Relaxed surfaces of ZnMg4Se5 (P21)

Miller indices refer to the conventional cell with roughly a = 7.2 Å, b = 6.8 Å, c = 11.0 Å, beta = 109.1°. A slab's termination, or an adsorbate's site, needn't be the most stable one. Unless it was free, the lattice is the bulk crystal's, which may come from another functional.

A (001) slab (8 Mg, 10 Se and 2 Zn atoms), relaxed in r2SCAN with the first 4 atoms held:
20
Lattice="6.77 0 0 0 7.2345 0 0 0 22.7611" pbc="T T F"
Se 0.815 6.123 11.339
Mg 3.395 6.064 11.307
Se 4.299 1.229 11.363
Zn 6.765 1.217 11.352
Se 4.125 1.217 7.054
Se 0.881 5.896 7.052
Mg 6.52 0.807 7.629
Zn 3.097 6.418 7.676
Mg 3.419 2.393 9.2
Mg 0.048 4.834 9.208
Se 4.212 4.863 9.185
Se 0.818 2.372 9.333
Se 0.826 2.375 13.365
Se 4.207 4.868 13.427
Mg 3.427 2.417 13.507
Mg 0.033 4.84 13.478
Mg 6.496 0.857 15.094
Mg 3.118 6.387 15.149
Se 4.136 1.353 15.699
Se 0.742 5.896 15.677

A (001) slab (8 Mg, 10 Se and 2 Zn atoms), relaxed in r2SCAN with the first 4 atoms held:
20
Lattice="6.77 0 0 0 7.2345 0 0 0 22.7986" pbc="T T F"
Se 0.813 2.384 11.344
Mg 3.394 2.41 11.434
Mg 0 4.831 11.389
Se 4.198 4.845 11.398
Se 4.121 4.943 7.056
Se 0.739 2.263 7.172
Mg 3.137 2.743 7.661
Mg 6.49 4.495 7.658
Mg 3.407 6.056 9.228
Zn 0.027 1.246 9.255
Se 4.3 1.234 9.335
Se 0.806 6.109 9.305
Mg 0.047 1.205 13.543
Se 0.815 5.986 13.525
Se 4.21 1.243 13.578
Mg 3.407 6.009 13.596
Zn 3.099 2.793 15.09
Mg 6.517 4.425 15.216
Se 0.882 2.265 15.702
Se 4.113 4.824 15.742
